Relaxed surfaces of PrMg4Pd2 (P42/mnm)

Miller indices refer to the conventional cell with roughly a = 8.1 Å, c = 4.5 Å. A slab's termination, or an adsorbate's site, needn't be the most stable one. Unless it was free, the lattice is the bulk crystal's, which may come from another functional.

A (100) slab (32 Mg, 16 Pd and 8 Pr atoms), relaxed in RPBE:
56
Lattice="4.4954 0 0 0 16.6156 0 0 0 32.1756" pbc="T T F"
Pr 0 0.048 8.264
Mg 2.248 5.287 8.561
Mg 2.248 13.659 8.586
Mg 0 11.731 9.039
Mg 0 3.369 9.07
Pd 2.248 1.781 9.552
Pd 2.248 10.479 9.847
Pd 0 14.318 10.014
Pd 0 5.901 10.066
Mg 2.248 7.674 10.34
Mg 2.248 15.849 10.663
Mg 0 9.724 11.181
Mg 0 1.452 11.291
Pr 2.248 4.299 11.835
Pr 2.248 12.473 11.976
Mg 0 6.975 12.613
Mg 0 15.273 12.664
Mg 2.248 9.032 13.229
Mg 2.248 0.747 13.347
Pd 0 10.577 13.809
Pd 0 2.274 13.859
Pd 2.248 6.446 14.222
Pd 2.248 14.759 14.207
Mg 0 4.898 14.713
Mg 0 13.197 14.728
Mg 2.248 2.815 15.36
Mg 2.248 11.081 15.36
Pr 0 8.31 16.057
Pr 0 16.613 16.119
Mg 2.248 5.493 16.816
Mg 2.248 13.842 16.816
Mg 0 11.726 17.448
Mg 0 3.41 17.463
Pd 2.248 1.862 17.954
Pd 2.248 10.164 17.968
Pd 0 6.033 18.316
Pd 0 14.347 18.367
Mg 2.248 7.561 18.828
Mg 2.248 15.892 18.947
Mg 0 9.65 19.512
Mg 0 1.332 19.562
Pr 2.248 12.451 20.2
Pr 2.248 4.008 20.34
Mg 0 6.856 20.885
Mg 0 15.199 20.994
Mg 2.248 9.075 21.512
Mg 2.248 0.634 21.836
Pd 0 2.407 22.11
Pd 0 10.605 22.161
Pd 2.248 14.445 22.328
Pd 2.248 6.526 22.623
Mg 0 4.939 23.106
Mg 0 13.193 23.136
Mg 2.248 3.021 23.614
Mg 2.248 11.265 23.589
Pr 0 8.26 23.911

A (100) slab with H added as an adsorbate (1 H, 64 Mg, 32 Pd and 16 Pr atoms), relaxed in RPBE with the first 58 atoms held:
113
Lattice="8.9909 0 0 0 16.6156 0 0 0 32.1756" pbc="T T F"
Pr 0 0.048 7.014
Pr 4.495 0.048 7.014
Mg 2.248 5.287 7.311
Mg 6.743 5.287 7.311
Mg 2.248 13.659 7.336
Mg 6.743 13.659 7.336
Mg 0 3.369 7.82
Mg 4.495 3.369 7.82
Mg 0 11.731 7.789
Mg 4.495 11.731 7.789
Pd 2.248 1.781 8.302
Pd 6.743 1.781 8.302
Pd 2.248 10.479 8.597
Pd 6.743 10.479 8.597
Pd 0 5.901 8.816
Pd 4.495 5.901 8.816
Pd 0 14.318 8.764
Pd 4.495 14.318 8.764
Mg 2.248 7.674 9.09
Mg 6.743 7.674 9.09
Mg 2.248 15.849 9.413
Mg 6.743 15.849 9.413
Mg 0 9.724 9.931
Mg 4.495 9.724 9.931
Mg 0 1.452 10.041
Mg 4.495 1.452 10.041
Pr 2.248 4.299 10.585
Pr 6.743 4.299 10.585
Pr 2.248 12.473 10.726
Pr 6.743 12.473 10.726
Mg 0 6.975 11.363
Mg 4.495 6.975 11.363
Mg 0 15.273 11.414
Mg 4.495 15.273 11.414
Mg 2.248 9.032 11.979
Mg 6.743 9.032 11.979
Mg 2.248 0.747 12.097
Mg 6.743 0.747 12.097
Pd 0 2.274 12.609
Pd 4.495 2.274 12.609
Pd 0 10.577 12.559
Pd 4.495 10.577 12.559
Pd 2.248 6.446 12.972
Pd 6.743 6.446 12.972
Pd 2.248 14.759 12.957
Pd 6.743 14.759 12.957
Mg 0 4.898 13.463
Mg 4.495 4.898 13.463
Mg 0 13.197 13.478
Mg 4.495 13.197 13.478
Mg 2.248 2.815 14.11
Mg 6.743 2.815 14.11
Mg 2.248 11.081 14.11
Mg 6.743 11.081 14.11
Pr 0 8.31 14.807
Pr 4.495 8.31 14.807
Pr 0 16.613 14.869
Pr 4.495 16.613 14.869
Mg 2.248 5.492 15.56
Mg 6.743 5.486 15.557
Mg 2.248 13.847 15.577
Mg 6.743 13.84 15.567
Mg 0.005 3.407 16.191
Mg 4.491 3.407 16.191
Mg 0.022 11.741 16.191
Mg 4.474 11.741 16.191
Pd 2.248 1.856 16.714
Pd 6.743 1.871 16.684
Pd 6.743 10.185 16.667
Pd 2.248 10.161 16.782
Pd 4.503 6.033 17.049
Pd 8.983 6.033 17.049
Pd 4.504 14.357 17.121
Pd 8.983 14.357 17.121
Mg 6.743 7.573 17.549
Mg 2.248 7.53 17.596
Mg 2.248 15.885 17.706
Mg 6.743 15.916 17.68
Mg 4.549 9.646 18.228
Mg 8.938 9.646 18.228
Mg 4.515 1.342 18.293
Mg 8.971 1.342 18.293
Pr 6.743 12.49 18.922
Pr 6.743 4.07 19.034
Pr 2.248 12.465 19.017
Pr 2.248 4.018 19.056
Mg 4.548 6.878 19.623
Mg 8.939 6.878 19.623
Mg 4.536 15.23 19.749
Mg 8.95 15.23 19.749
Mg 2.248 9.162 20.097
Mg 6.743 9.031 20.34
Mg 2.248 0.685 20.47
Mg 6.743 0.688 20.636
Pd -0.001 2.462 20.831
Pd 4.496 2.462 20.831
Pd 0.002 10.656 20.839
Pd 4.493 10.656 20.839
Pd 2.248 14.564 21.037
Pd 6.743 14.405 21.123
Pd 2.248 6.641 21.211
Pd 6.743 6.355 21.387
Mg 0.144 4.995 21.862
Mg 4.351 4.995 21.862
Mg 0.071 13.204 21.873
Mg 4.424 13.204 21.873
Mg 6.743 3.255 22.283
Mg 6.743 11.325 22.268
Mg 2.248 2.894 22.37
Mg 2.248 11.14 22.381
Pr 0.206 8.378 22.655
Pr 4.289 8.378 22.655
H 2.248 9.443 23.611

A (100) slab with H added as an adsorbate (1 H, 64 Mg, 32 Pd and 16 Pr atoms), relaxed in RPBE with the first 58 atoms held:
113
Lattice="8.9909 0 0 0 16.6156 0 0 0 32.1756" pbc="T T F"
Pr 0 0.048 7.014
Pr 4.495 0.048 7.014
Mg 2.248 5.287 7.311
Mg 6.743 5.287 7.311
Mg 2.248 13.659 7.336
Mg 6.743 13.659 7.336
Mg 0 3.369 7.82
Mg 4.495 3.369 7.82
Mg 0 11.731 7.789
Mg 4.495 11.731 7.789
Pd 2.248 1.781 8.302
Pd 6.743 1.781 8.302
Pd 2.248 10.479 8.597
Pd 6.743 10.479 8.597
Pd 0 5.901 8.816
Pd 4.495 5.901 8.816
Pd 0 14.318 8.764
Pd 4.495 14.318 8.764
Mg 2.248 7.674 9.09
Mg 6.743 7.674 9.09
Mg 2.248 15.849 9.413
Mg 6.743 15.849 9.413
Mg 0 9.724 9.931
Mg 4.495 9.724 9.931
Mg 0 1.452 10.041
Mg 4.495 1.452 10.041
Pr 2.248 4.299 10.585
Pr 6.743 4.299 10.585
Pr 2.248 12.473 10.726
Pr 6.743 12.473 10.726
Mg 0 6.975 11.363
Mg 4.495 6.975 11.363
Mg 0 15.273 11.414
Mg 4.495 15.273 11.414
Mg 2.248 9.032 11.979
Mg 6.743 9.032 11.979
Mg 2.248 0.747 12.097
Mg 6.743 0.747 12.097
Pd 0 2.274 12.609
Pd 4.495 2.274 12.609
Pd 0 10.577 12.559
Pd 4.495 10.577 12.559
Pd 2.248 6.446 12.972
Pd 6.743 6.446 12.972
Pd 2.248 14.759 12.957
Pd 6.743 14.759 12.957
Mg 0 4.898 13.463
Mg 4.495 4.898 13.463
Mg 0 13.197 13.478
Mg 4.495 13.197 13.478
Mg 2.248 2.815 14.11
Mg 6.743 2.815 14.11
Mg 2.248 11.081 14.11
Mg 6.743 11.081 14.11
Pr 0 8.31 14.807
Pr 4.495 8.31 14.807
Pr 0 16.613 14.869
Pr 4.495 16.613 14.869
Mg 2.248 5.474 15.563
Mg 6.743 5.493 15.558
Mg 2.248 13.84 15.559
Mg 6.743 13.85 15.567
Mg 4.507 3.408 16.193
Mg 8.98 3.408 16.193
Mg 4.503 11.726 16.182
Mg 8.984 11.726 16.182
Pd 6.743 1.835 16.706
Pd 2.248 1.878 16.681
Pd 6.743 10.147 16.724
Pd 2.248 10.173 16.722
Pd 0.005 6.03 17.055
Pd 4.49 6.03 17.055
Pd 0.013 14.344 17.104
Pd 4.483 14.344 17.104
Mg 2.248 7.567 17.55
Mg 6.743 7.528 17.61
Mg 2.248 15.917 17.65
Mg 6.743 15.862 17.724
Mg 0.02 1.33 18.278
Mg 4.475 1.33 18.278
Mg 0.004 9.652 18.256
Mg 4.492 9.652 18.256
Pr 2.248 12.481 18.921
Pr 6.743 12.453 18.933
Pr 6.743 4.015 19.036
Pr 2.248 4.063 19.071
Mg 0.051 6.866 19.631
Mg 4.445 6.866 19.631
Mg 0.07 15.222 19.724
Mg 4.425 15.222 19.724
Mg 6.743 9.109 20.221
Mg 2.248 9.091 20.261
Mg 6.743 0.666 20.468
Mg 2.248 0.651 20.603
Pd 0 2.413 20.823
Pd 4.495 2.413 20.823
Pd 0.011 10.634 20.896
Pd 4.484 10.634 20.896
Pd 6.743 14.565 20.93
Pd 2.248 14.361 21.146
Pd 6.743 6.595 21.301
Pd 2.248 6.464 21.492
Mg 4.595 4.938 21.809
Mg 8.891 4.938 21.809
Mg 4.613 13.223 21.862
Mg 8.874 13.223 21.862
Mg 6.743 2.91 22.345
Mg 2.248 3.151 22.287
Mg 2.248 11.432 22.264
Mg 6.743 11.165 22.38
Pr 0.004 8.294 22.675
Pr 4.491 8.294 22.675
H 2.248 7.402 23.066

A (100) slab with H added as an adsorbate (1 H, 64 Mg, 32 Pd and 16 Pr atoms), relaxed in RPBE with the first 58 atoms held:
113
Lattice="8.9909 0 0 0 16.6156 0 0 0 32.1756" pbc="T T F"
Pr 0 0.048 7.014
Pr 4.495 0.048 7.014
Mg 2.248 5.287 7.311
Mg 6.743 5.287 7.311
Mg 2.248 13.659 7.336
Mg 6.743 13.659 7.336
Mg 0 3.369 7.82
Mg 4.495 3.369 7.82
Mg 0 11.731 7.789
Mg 4.495 11.731 7.789
Pd 2.248 1.781 8.302
Pd 6.743 1.781 8.302
Pd 2.248 10.479 8.597
Pd 6.743 10.479 8.597
Pd 0 5.901 8.816
Pd 4.495 5.901 8.816
Pd 0 14.318 8.764
Pd 4.495 14.318 8.764
Mg 2.248 7.674 9.09
Mg 6.743 7.674 9.09
Mg 2.248 15.849 9.413
Mg 6.743 15.849 9.413
Mg 0 9.724 9.931
Mg 4.495 9.724 9.931
Mg 0 1.452 10.041
Mg 4.495 1.452 10.041
Pr 2.248 4.299 10.585
Pr 6.743 4.299 10.585
Pr 2.248 12.473 10.726
Pr 6.743 12.473 10.726
Mg 0 6.975 11.363
Mg 4.495 6.975 11.363
Mg 0 15.273 11.414
Mg 4.495 15.273 11.414
Mg 2.248 9.032 11.979
Mg 6.743 9.032 11.979
Mg 2.248 0.747 12.097
Mg 6.743 0.747 12.097
Pd 0 2.274 12.609
Pd 4.495 2.274 12.609
Pd 0 10.577 12.559
Pd 4.495 10.577 12.559
Pd 2.248 6.446 12.972
Pd 6.743 6.446 12.972
Pd 2.248 14.759 12.957
Pd 6.743 14.759 12.957
Mg 0 4.898 13.463
Mg 4.495 4.898 13.463
Mg 0 13.197 13.478
Mg 4.495 13.197 13.478
Mg 2.248 2.815 14.11
Mg 6.743 2.815 14.11
Mg 2.248 11.081 14.11
Mg 6.743 11.081 14.11
Pr 0 8.31 14.807
Pr 4.495 8.31 14.807
Pr 0 16.613 14.869
Pr 4.495 16.613 14.869
Mg 2.247 5.493 15.558
Mg 6.743 5.482 15.558
Mg 2.248 13.844 15.56
Mg 6.743 13.838 15.565
Mg 0.006 3.41 16.191
Mg 4.49 3.411 16.191
Mg 4.496 11.735 16.184
Mg 8.99 11.735 16.184
Pd 2.247 1.857 16.716
Pd 6.743 1.878 16.689
Pd 2.247 10.182 16.747
Pd 6.743 10.176 16.706
Pd 4.497 6.043 17.049
Pd 8.989 6.041 17.05
Pd 4.499 14.358 17.1
Pd 8.986 14.358 17.101
Mg 2.247 7.556 17.576
Mg 6.743 7.568 17.55
Mg 2.247 15.888 17.691
Mg 6.743 15.908 17.684
Mg 4.514 1.34 18.281
Mg 8.971 1.34 18.281
Mg 4.512 9.661 18.253
Mg 8.973 9.662 18.253
Pr 2.247 12.474 18.891
Pr 6.743 4.042 19.033
Pr 6.742 12.467 18.96
Pr 2.246 4.017 19.055
Mg 4.514 6.873 19.616
Mg 8.971 6.873 19.616
Mg 4.526 15.233 19.723
Mg 8.959 15.233 19.723
Mg 2.247 9.124 20.2
Mg 6.743 9.067 20.261
Mg 2.248 0.67 20.478
Mg 6.742 0.674 20.586
Pd 4.496 2.43 20.827
Pd 8.988 2.43 20.826
Pd 4.498 10.625 20.895
Pd 8.987 10.626 20.896
Pd 2.247 14.53 21.05
Pd 6.743 14.45 21.1
Pd 2.247 6.6 21.306
Pd 6.742 6.474 21.384
Mg 0.081 4.957 21.829
Mg 4.412 4.956 21.829
Mg 0.024 13.19 21.842
Mg 4.47 13.19 21.842
Mg 6.742 3.153 22.299
Mg 6.742 11.284 22.329
Mg 2.247 2.925 22.352
Mg 2.247 11.129 22.402
H 2.248 13.4 22.388
Pr 0.007 8.274 22.635
Pr 4.488 8.273 22.635

A (100) slab with CO added as an adsorbate (1 C, 64 Mg, 1 O, 32 Pd and 16 Pr atoms), relaxed in RPBE with the first 58 atoms held:
114
Lattice="8.9909 0 0 0 16.6156 0 0 0 32.1756" pbc="T T F"
Pr 0 0.048 7.014
Pr 4.495 0.048 7.014
Mg 2.248 5.287 7.311
Mg 6.743 5.287 7.311
Mg 2.248 13.659 7.336
Mg 6.743 13.659 7.336
Mg 0 3.369 7.82
Mg 4.495 3.369 7.82
Mg 0 11.731 7.789
Mg 4.495 11.731 7.789
Pd 2.248 1.781 8.302
Pd 6.743 1.781 8.302
Pd 2.248 10.479 8.597
Pd 6.743 10.479 8.597
Pd 0 5.901 8.816
Pd 4.495 5.901 8.816
Pd 0 14.318 8.764
Pd 4.495 14.318 8.764
Mg 2.248 7.674 9.09
Mg 6.743 7.674 9.09
Mg 2.248 15.849 9.413
Mg 6.743 15.849 9.413
Mg 0 9.724 9.931
Mg 4.495 9.724 9.931
Mg 0 1.452 10.041
Mg 4.495 1.452 10.041
Pr 2.248 4.299 10.585
Pr 6.743 4.299 10.585
Pr 2.248 12.473 10.726
Pr 6.743 12.473 10.726
Mg 0 6.975 11.363
Mg 4.495 6.975 11.363
Mg 0 15.273 11.414
Mg 4.495 15.273 11.414
Mg 2.248 9.032 11.979
Mg 6.743 9.032 11.979
Mg 2.248 0.747 12.097
Mg 6.743 0.747 12.097
Pd 0 2.274 12.609
Pd 4.495 2.274 12.609
Pd 0 10.577 12.559
Pd 4.495 10.577 12.559
Pd 2.248 6.446 12.972
Pd 6.743 6.446 12.972
Pd 2.248 14.759 12.957
Pd 6.743 14.759 12.957
Mg 0 4.898 13.463
Mg 4.495 4.898 13.463
Mg 0 13.197 13.478
Mg 4.495 13.197 13.478
Mg 2.248 2.815 14.11
Mg 6.743 2.815 14.11
Mg 2.248 11.081 14.11
Mg 6.743 11.081 14.11
Pr 0 8.31 14.807
Pr 4.495 8.31 14.807
Pr 0 16.613 14.869
Pr 4.495 16.613 14.869
Mg 6.745 5.487 15.544
Mg 2.248 5.516 15.558
Mg 2.247 13.839 15.557
Mg 6.746 13.832 15.584
Mg 0.004 3.387 16.174
Mg 4.491 3.388 16.174
Mg 0.025 11.715 16.192
Mg 4.479 11.718 16.193
Pd 2.247 1.826 16.683
Pd 6.745 1.832 16.684
Pd 6.751 10.187 16.672
Pd 2.25 10.107 16.766
Pd 4.518 6.007 17.023
Pd 8.971 6.001 17.033
Pd 0.004 14.328 17.127
Pd 4.497 14.334 17.117
Mg 6.734 7.593 17.512
Mg 2.25 7.463 17.733
Mg 2.25 15.878 17.654
Mg 6.746 15.877 17.729
Mg 4.509 1.335 18.295
Mg 8.979 1.331 18.291
Mg 4.549 9.64 18.258
Mg 8.943 9.633 18.262
Pr 2.254 12.49 18.925
Pr 2.247 4.011 19.033
Pr 6.731 4.021 18.968
Pr 6.761 12.43 18.991
Mg 4.65 6.825 19.622
Mg 8.795 6.811 19.605
Mg 0.01 15.225 19.738
Mg 4.493 15.211 19.728
Mg 2.252 9.239 20.141
Mg 2.255 0.62 20.421
Mg 6.739 8.98 20.394
Mg 6.739 0.752 20.649
Pd 0.017 2.509 20.82
Pd 4.489 2.526 20.833
Pd 2.214 6.646 20.773
Pd 4.514 10.639 20.895
Pd 8.974 10.64 20.889
Pd 6.745 14.534 21.03
Pd 2.251 14.44 21.08
Pd 6.725 6.306 21.444
Mg 4.539 13.215 21.874
Mg 8.952 13.216 21.871
Mg 0.299 5.028 21.961
Mg 4.211 5.012 21.988
Mg 6.771 3.435 22.229
Mg 2.245 11.317 22.318
Mg 2.238 2.697 22.391
Mg 6.746 11.212 22.384
Pr 0.226 8.183 22.725
Pr 4.251 8.244 22.759
C 2.12 6.694 22.992
O 3.227 6.14 23.514

A (100) slab with CO added as an adsorbate (1 C, 64 Mg, 1 O, 32 Pd and 16 Pr atoms), relaxed in RPBE with the first 58 atoms held:
114
Lattice="8.9909 0 0 0 16.6156 0 0 0 32.1756" pbc="T T F"
Pr 0 0.048 7.014
Pr 4.495 0.048 7.014
Mg 2.248 5.287 7.311
Mg 6.743 5.287 7.311
Mg 2.248 13.659 7.336
Mg 6.743 13.659 7.336
Mg 0 3.369 7.82
Mg 4.495 3.369 7.82
Mg 0 11.731 7.789
Mg 4.495 11.731 7.789
Pd 2.248 1.781 8.302
Pd 6.743 1.781 8.302
Pd 2.248 10.479 8.597
Pd 6.743 10.479 8.597
Pd 0 5.901 8.816
Pd 4.495 5.901 8.816
Pd 0 14.318 8.764
Pd 4.495 14.318 8.764
Mg 2.248 7.674 9.09
Mg 6.743 7.674 9.09
Mg 2.248 15.849 9.413
Mg 6.743 15.849 9.413
Mg 0 9.724 9.931
Mg 4.495 9.724 9.931
Mg 0 1.452 10.041
Mg 4.495 1.452 10.041
Pr 2.248 4.299 10.585
Pr 6.743 4.299 10.585
Pr 2.248 12.473 10.726
Pr 6.743 12.473 10.726
Mg 0 6.975 11.363
Mg 4.495 6.975 11.363
Mg 0 15.273 11.414
Mg 4.495 15.273 11.414
Mg 2.248 9.032 11.979
Mg 6.743 9.032 11.979
Mg 2.248 0.747 12.097
Mg 6.743 0.747 12.097
Pd 0 2.274 12.609
Pd 4.495 2.274 12.609
Pd 0 10.577 12.559
Pd 4.495 10.577 12.559
Pd 2.248 6.446 12.972
Pd 6.743 6.446 12.972
Pd 2.248 14.759 12.957
Pd 6.743 14.759 12.957
Mg 0 4.898 13.463
Mg 4.495 4.898 13.463
Mg 0 13.197 13.478
Mg 4.495 13.197 13.478
Mg 2.248 2.815 14.11
Mg 6.743 2.815 14.11
Mg 2.248 11.081 14.11
Mg 6.743 11.081 14.11
Pr 0 8.31 14.807
Pr 4.495 8.31 14.807
Pr 0 16.613 14.869
Pr 4.495 16.613 14.869
Mg 6.743 5.499 15.532
Mg 2.248 13.842 15.544
Mg 2.248 5.53 15.556
Mg 6.743 13.844 15.595
Mg 4.503 3.37 16.149
Mg 8.983 3.37 16.149
Mg 0.014 11.701 16.193
Mg 4.481 11.701 16.193
Pd 2.248 1.83 16.663
Pd 6.743 1.775 16.675
Pd 6.743 10.169 16.679
Pd 2.248 10.098 16.792
Pd 4.52 5.981 17.038
Pd 8.966 5.981 17.038
Pd 0.014 14.314 17.131
Pd 4.482 14.314 17.131
Mg 6.743 7.586 17.517
Mg 2.248 15.905 17.615
Mg 2.248 7.455 17.787
Mg 6.743 15.832 17.825
Mg 4.507 1.333 18.292
Mg 8.979 1.333 18.292
Mg 4.549 9.632 18.287
Mg 8.937 9.632 18.287
Pr 2.248 4.011 18.928
Pr 6.743 4.022 18.889
Pr 2.248 12.538 18.862
Pr 6.743 12.395 18.994
Mg 4.69 6.759 19.638
Mg 8.796 6.759 19.638
Mg 0.095 15.21 19.741
Mg 4.4 15.21 19.741
Mg 2.248 9.327 20.147
Mg 2.248 0.671 20.402
Mg 6.743 8.955 20.389
Mg 6.743 0.848 20.64
Pd 2.248 6.765 20.717
Pd 0.033 2.601 20.798
Pd 4.462 2.601 20.798
Pd 6.743 14.673 20.86
Pd 4.524 10.606 20.973
Pd 8.963 10.606 20.973
Pd 2.248 14.314 21.181
Pd 6.743 6.318 21.524
Mg 4.705 13.211 21.876
Mg 8.782 13.211 21.876
Mg 0.46 5.035 22.051
Mg 4.035 5.035 22.051
Mg 6.743 3.587 22.193
Mg 2.248 11.532 22.222
Mg 2.248 2.666 22.452
Mg 6.743 11.007 22.522
Pr 0.21 8.151 22.765
Pr 4.286 8.151 22.765
C 2.248 6.364 22.891
O 2.248 7.447 23.785

A (100) slab (64 Mg, 32 Pd and 16 Pr atoms), relaxed in RPBE with the first 58 atoms held:
112
Lattice="8.9909 0 0 0 16.6156 0 0 0 32.1756" pbc="T T F"
Pr 0 0.048 7.014
Pr 4.495 0.048 7.014
Mg 2.248 5.287 7.311
Mg 6.743 5.287 7.311
Mg 2.248 13.659 7.336
Mg 6.743 13.659 7.336
Mg 0 3.369 7.82
Mg 4.495 3.369 7.82
Mg 0 11.731 7.789
Mg 4.495 11.731 7.789
Pd 2.248 1.781 8.302
Pd 6.743 1.781 8.302
Pd 2.248 10.479 8.597
Pd 6.743 10.479 8.597
Pd 0 5.901 8.816
Pd 4.495 5.901 8.816
Pd 0 14.318 8.764
Pd 4.495 14.318 8.764
Mg 2.248 7.674 9.09
Mg 6.743 7.674 9.09
Mg 2.248 15.849 9.413
Mg 6.743 15.849 9.413
Mg 0 9.724 9.931
Mg 4.495 9.724 9.931
Mg 0 1.452 10.041
Mg 4.495 1.452 10.041
Pr 2.248 4.299 10.585
Pr 6.743 4.299 10.585
Pr 2.248 12.473 10.726
Pr 6.743 12.473 10.726
Mg 0 6.975 11.363
Mg 4.495 6.975 11.363
Mg 0 15.273 11.414
Mg 4.495 15.273 11.414
Mg 2.248 9.032 11.979
Mg 6.743 9.032 11.979
Mg 2.248 0.747 12.097
Mg 6.743 0.747 12.097
Pd 0 2.274 12.609
Pd 4.495 2.274 12.609
Pd 0 10.577 12.559
Pd 4.495 10.577 12.559
Pd 2.248 6.446 12.972
Pd 6.743 6.446 12.972
Pd 2.248 14.759 12.957
Pd 6.743 14.759 12.957
Mg 0 4.898 13.463
Mg 4.495 4.898 13.463
Mg 0 13.197 13.478
Mg 4.495 13.197 13.478
Mg 2.248 2.815 14.11
Mg 6.743 2.815 14.11
Mg 2.248 11.081 14.11
Mg 6.743 11.081 14.11
Pr 0 8.31 14.807
Pr 4.495 8.31 14.807
Pr 0 16.613 14.869
Pr 4.495 16.613 14.869
Mg 2.248 5.488 15.563
Mg 6.743 5.489 15.56
Mg 2.248 13.844 15.566
Mg 6.743 13.845 15.569
Mg 4.497 3.411 16.195
Mg 8.989 3.411 16.195
Mg -0.001 11.738 16.189
Mg 4.496 11.738 16.189
Pd 2.248 1.873 16.699
Pd 6.743 1.863 16.701
Pd 2.248 10.179 16.726
Pd 6.743 10.179 16.724
Pd -0.001 6.036 17.056
Pd 4.496 6.036 17.056
Pd 0.002 14.357 17.114
Pd 4.493 14.356 17.114
Mg 2.248 7.565 17.569
Mg 6.743 7.567 17.562
Mg 2.248 15.905 17.679
Mg 6.743 15.895 17.699
Mg 0.001 1.335 18.288
Mg 4.495 1.335 18.288
Mg 0 9.661 18.252
Mg 4.496 9.661 18.252
Pr 2.248 12.481 18.945
Pr 6.743 4.031 19.048
Pr 6.743 12.471 18.956
Pr 2.248 4.025 19.055
Mg 4.497 6.875 19.618
Mg 8.989 6.875 19.618
Mg 0.011 15.228 19.736
Mg 4.484 15.228 19.736
Mg 2.247 9.107 20.237
Mg 6.743 9.091 20.236
Mg 2.247 0.652 20.549
Mg 6.743 0.671 20.551
Pd 0.002 2.432 20.832
Pd 4.493 2.432 20.832
Pd 4.497 10.636 20.887
Pd 8.989 10.636 20.887
Pd 6.743 14.499 21.045
Pd 2.247 14.453 21.085
Pd 6.743 6.537 21.366
Pd 2.248 6.562 21.355
Mg 0.016 4.962 21.833
Mg 4.479 4.961 21.833
Mg 4.519 13.22 21.874
Mg 8.967 13.22 21.874
Mg 2.248 3.018 22.336
Mg 6.743 3.063 22.323
Mg 2.247 11.311 22.305
Mg 6.743 11.252 22.331
Pr 4.497 8.283 22.63
Pr 8.989 8.283 22.63

A (211) slab (24 Mg, 12 Pd and 6 Pr atoms), relaxed in RPBE with the first 14 atoms held:
42
Lattice="9.4461 0 0 -4.2788 11.4694 0 0 0 23.2223" pbc="T T F"
Mg 3.963 2.514 10.644
Pd 2.432 4.822 10.832
Mg 1.326 11.322 10.875
Pd 7.155 4.556 11.085
Mg 0.007 6.059 11.371
Pr 0.444 2.443 11.611
Mg 6.547 7.208 11.635
Pr 3.028 8.178 11.611
Mg -0.491 9.147 11.588
Mg -3.397 10.296 11.852
Pd 3.179 0.33 12.138
Mg 4.73 5.033 12.347
Pd 7.902 0.064 12.39
Mg 6.371 2.371 12.578
Mg 1.578 11.17 7.683
Mg 3.596 8.598 8.033
Pd 4.527 1.971 8.168
Mg 2.206 3.381 8.336
Pd 0.066 1.816 8.685
Mg 1.659 6.452 8.724
Mg -0.68 4.496 8.776
Mg -1.292 7.681 8.758
Pr 5.099 5.42 9.025
Pr -1.753 11.276 9.043
Pd 1.105 9.055 9.255
Mg 6.906 2.291 9.405
Pd 5.774 8.746 9.574
Mg 4.163 11.038 9.676
Mg 1.892 5.317 13.547
Pd 0.282 7.609 13.649
Mg 3.429 2.595 13.817
Pd 4.951 7.3 13.967
Pr -1.637 5.08 14.18
Pr 0.957 10.935 14.197
Mg 1.568 0.39 14.446
Pd 0.822 3.07 14.538
Mg -2.098 8.674 14.465
Mg 4.397 9.903 14.498
Mg 8.129 1.504 14.887
Pd 5.808 2.914 15.055
Mg 2.46 7.758 15.189
Mg 4.478 5.185 15.539

A (211) slab (24 Mg, 12 Pd and 6 Pr atoms), relaxed in RPBE with the first 23 atoms held:
42
Lattice="9.4461 0 0 -4.2788 11.4694 0 0 0 23.2223" pbc="T T F"
Mg 1.578 11.17 6.433
Mg 3.596 8.598 6.783
Pd 4.527 1.971 6.918
Mg 2.206 3.381 7.086
Pd 0.066 1.816 7.435
Mg -0.68 4.496 7.526
Mg 1.659 6.452 7.474
Mg -1.292 7.681 7.508
Pr 5.099 5.42 7.775
Pr -1.753 11.276 7.793
Pd 1.105 9.055 8.005
Mg 6.906 2.291 8.155
Pd 5.774 8.746 8.324
Mg 4.163 11.038 8.426
Mg 3.963 2.514 9.394
Pd 2.432 4.822 9.582
Mg 1.326 11.322 9.625
Pd 7.155 4.556 9.835
Mg 0.007 6.059 10.121
Mg -0.491 9.147 10.338
Pr 0.444 2.443 10.361
Mg 6.547 7.208 10.385
Pr 3.028 8.178 10.361
Mg -3.44 10.211 10.695
Pd 3.126 0.355 10.881
Mg 6.419 2.317 11.249
Mg 4.74 5.006 11.181
Pd 3.511 11.369 11.236
Mg 1.886 5.305 12.3
Pd 0.286 7.61 12.401
Mg 3.41 2.582 12.561
Pd 4.957 7.306 12.732
Pr -1.624 5.069 12.922
Pr 0.933 10.901 12.949
Mg 1.558 0.376 13.22
Pd 0.802 3.05 13.278
Mg -2.092 8.65 13.252
Mg 4.399 9.872 13.371
Mg 8.104 1.485 13.625
Pd 5.804 2.954 13.711
Mg 2.446 7.725 13.962
Mg 4.498 5.204 14.319

A (211) slab with H added as an adsorbate (1 H, 24 Mg, 12 Pd and 6 Pr atoms), relaxed in RPBE with the first 23 atoms held:
43
Lattice="9.4461 0 0 -4.2788 11.4694 0 0 0 23.2223" pbc="T T F"
Mg 1.578 11.17 6.433
Mg 3.596 8.598 6.783
Pd 4.527 1.971 6.918
Mg 2.206 3.381 7.086
Pd 0.066 1.816 7.435
Mg -0.68 4.496 7.526
Mg 1.659 6.452 7.474
Mg -1.292 7.681 7.508
Pr 5.099 5.42 7.775
Pr -1.753 11.276 7.793
Pd 1.105 9.055 8.005
Mg 6.906 2.291 8.155
Pd 5.774 8.746 8.324
Mg 4.163 11.038 8.426
Mg 3.963 2.514 9.394
Pd 2.432 4.822 9.582
Mg 1.326 11.322 9.625
Pd 7.155 4.556 9.835
Mg 0.007 6.059 10.121
Mg -0.491 9.147 10.338
Pr 0.444 2.443 10.361
Mg 6.547 7.208 10.385
Pr 3.028 8.178 10.361
Mg -3.459 10.201 10.709
Pd 3.098 0.346 10.877
Mg 6.411 2.324 11.244
Mg 4.748 5.002 11.186
Pd 3.526 11.408 11.228
Mg 1.902 5.357 12.309
Pd 0.224 7.599 12.388
Mg 3.412 2.579 12.562
Pd 4.906 7.357 12.689
Pr -1.621 5.102 12.913
Pr 0.984 10.898 13.012
Mg 1.536 0.391 13.226
Pd 0.827 3.091 13.276
Mg -2.135 8.655 13.268
Mg 4.33 9.908 13.386
Mg 8.11 1.574 13.585
Pd 5.792 3.027 13.697
Mg 2.377 7.811 13.952
Mg 4.478 5.291 14.31
H 2.563 9.757 14.443
